Crystal record: RaCa2As2 (P-3m1)

The starting structure is a guess, made by putting other elements into another crystal's structure, with its cell estimated from like compounds, by learned potentials and a fit to DFT's volumes.

We optimised the atoms and lattice with plane-wave HSE06 in our DFT code, keeping the symmetry. We then ran r2SCAN+SOC (our DFT code) and the hybrid HISS+SOC (our DFT code) on the result. For comparison we relaxed it with r2SCAN (our DFT code).

Computing times, on virtual CPUs of a shared AMD EPYC server
Method | k-points | One run
HSE06 (our DFT code) | 6×6×3 | 68 s on 4 CPUs
HSE06 (VASP) | 3×3×2 | not given
r2SCAN (our DFT code) | 6×6×3 | 35 s on 1 CPU
r2SCAN+SOC (our DFT code) | 6×6×3 | 51 s on 1 CPU
MVS (VASP) | 6×6×3 | not given
HISS+SOC (our DFT code) | 3×3×2 | 8 min on 2 CPUs
One run is the wall time to compute the 5-atom cell from scratch, at fixed geometry with those k-points, plus any analysis of its bands, orbitals and charges, which differs between methods. Semilocal runs correct the energies, forces and stresses of HSE06 (VASP) and HISS+SOC (our DFT code) for a coarse k-mesh, and a single run's time leaves them out.

HISS is a doubly range-separated hybrid on PBE, with exact exchange only at middle range.

Property | HSE06 | r2SCAN | r2SCAN+SOC | HISS+SOC
Band gap (eV) | 2.12 | 1.82 | 1.74 | 2.26
Formation energy (eV/atom) | −1.271 | −1.369 | n/a | n/a
Volume per atom (Å³) | 34.30 | 34.27 | n/a | n/a
Harmonic-mean electron mass (m_e) | n/a | 0.579 | 0.583 | 0.529
Harmonic-mean hole mass (m_e) | n/a | n/a | 0.96 | n/a

In HSE06 the gap is indirect; the valence edge is mainly As p.

At 0 K, PBEsol in our DFT code finds no imaginary vibration at the zone centre.

The crystal is trigonal, P-3m1 (No. 164), with a = 4.916 Å, c = 8.195 Å. Its sites are Ca 2d (1/3, 2/3, 0.366); As 2d (2/3, 1/3, 0.263); Ra 1a (0, 0, 0).